Relaxed crystal structures

Sc3Ge7 (Cmmm), relaxed in r2SCAN:
{"group": "Cmmm", "cell": {"a": 3.843, "b": 24.123, "c": 3.91}, "sites": [["Sc", "2a", 0, 0, 0], ["Sc", "4j", 0, 0.3144, 0.5], ["Ge", "2c", 0.5, 0, 0.5], ["Ge", "4i", 0, 0.2156, 0], ["Ge", "4i", 0, 0.4045, 0], ["Ge", "4j", 0, 0.0944, 0.5]]}

Sc3Ge7 (Cmmm), relaxed in PBEsol:
{"group": "Cmmm", "cell": {"a": 3.83, "b": 23.594, "c": 3.892}, "sites": [["Sc", "2a", 0, 0, 0], ["Sc", "4j", 0, 0.3129, 0.5], ["Ge", "2c", 0.5, 0, 0.5], ["Ge", "4i", 0, 0.2139, 0], ["Ge", "4i", 0, 0.4038, 0], ["Ge", "4j", 0, 0.0956, 0.5]]}

Sc4Ge3 (I-43d), relaxed in r2SCAN:
{"group": "I-43d", "cell": {"a": 8.256}, "sites": [["Sc", "16c", 0.0681, 0.0681, 0.0681], ["Ge", "12a", 0.375, 0, 0.25]]}

Sc2Ge (Pnma), relaxed in r2SCAN:
{"group": "Pnma", "cell": {"a": 6.173, "b": 4.231, "c": 9.273}, "sites": [["Sc", "4c", 0.0621, 0.25, 0.2081], ["Sc", "4c", 0.1677, 0.25, 0.5444], ["Ge", "4c", 0.2157, 0.25, 0.8631]]}

Sc3Ge (P42/n), relaxed in r2SCAN:
{"group": "P4_2/n", "origin": 2, "cell": {"a": 11.121, "c": 5.671}, "sites": [["Sc", "8g", 0.0355, 0.5829, 0.2299], ["Sc", "8g", 0.1107, 0.2116, 0.0292], ["Sc", "8g", 0.136, 0.6653, 0.7168], ["Ge", "8g", 0.0491, 0.2016, 0.5332]]}
